Relaxed crystal structures

AgGaGeTe4 (I-4), relaxed in HSE06+D3:
{"group": "I-4", "cell": {"a": 5.987, "c": 11.417}, "sites": [["Ag", "2a", 0, 0, 0], ["Ga", "2c", 0, 0.5, 0.25], ["Ge", "2b", 0, 0, 0.5], ["Te", "8g", 0.2159, 0.2593, 0.64]]}

HgGa2Te4 (I-4), relaxed in HSE06+D3:
{"group": "I-4", "cell": {"a": 6.046, "c": 11.635}, "sites": [["Hg", "2a", 0, 0, 0], ["Ga", "2c", 0, 0.5, 0.25], ["Ga", "2b", 0, 0, 0.5], ["Te", "8g", 0.2189, 0.2537, 0.6405]]}

BaHgSiTe4 (I-4), relaxed in HSE06+D3:
{"group": "I-4", "cell": {"a": 7.339, "c": 8.637}, "sites": [["Ba", "2a", 0, 0, 0], ["Hg", "2c", 0, 0.5, 0.25], ["Si", "2b", 0, 0, 0.5], ["Te", "8g", 0.1839, 0.2097, 0.6638]]}

RaMgGeTe4 (I-4), relaxed in HSE06+D3:
{"group": "I-4", "cell": {"a": 7.49, "c": 8.835}, "sites": [["Ra", "2a", 0, 0, 0], ["Mg", "2c", 0, 0.5, 0.25], ["Ge", "2b", 0, 0, 0.5], ["Te", "8g", 0.1967, 0.1999, 0.6667]]}

RaCdSiTe4 (I-4), relaxed in HSE06+D3:
{"group": "I-4", "cell": {"a": 7.422, "c": 8.839}, "sites": [["Ra", "2a", 0, 0, 0], ["Cd", "2c", 0, 0.5, 0.25], ["Si", "2b", 0, 0, 0.5], ["Te", "8g", 0.1867, 0.2023, 0.6611]]}

RaInAlTe4 (I-4), relaxed in HSE06+D3:
{"group": "I-4", "cell": {"a": 7.543, "c": 8.862}, "sites": [["Ra", "2a", 0, 0, 0], ["In", "2c", 0, 0.5, 0.25], ["Al", "2b", 0, 0, 0.5], ["Te", "8g", 0.202, 0.2011, 0.6628]]}

RaCdSiTe4 (I222), relaxed in HSE06+D3:
{"group": "I222", "cell": {"a": 8.687, "b": 8.244, "c": 6.828}, "sites": [["Ra", "2a", 0, 0, 0], ["Si", "2b", 0.5, 0, 0], ["Cd", "2d", 0, 0.5, 0], ["Te", "8k", 0.3343, 0.1752, 0.2154]]}

RaCdSiTe4 (P2), relaxed in HSE06+D3:
{"group": "P2", "cell": {"a": 5.793, "b": 5.985, "c": 7.972, "beta": 114.3}, "sites": [["Si", "1a", 0, 0, 0], ["Cd", "1c", 0.5, 0.5334, 0], ["Ra", "1b", 0, 0.2773, 0.5], ["Te", "2e", 0.343, 0.245, 0.214], ["Te", "2e", 0.9076, 0.7884, 0.2334]]}
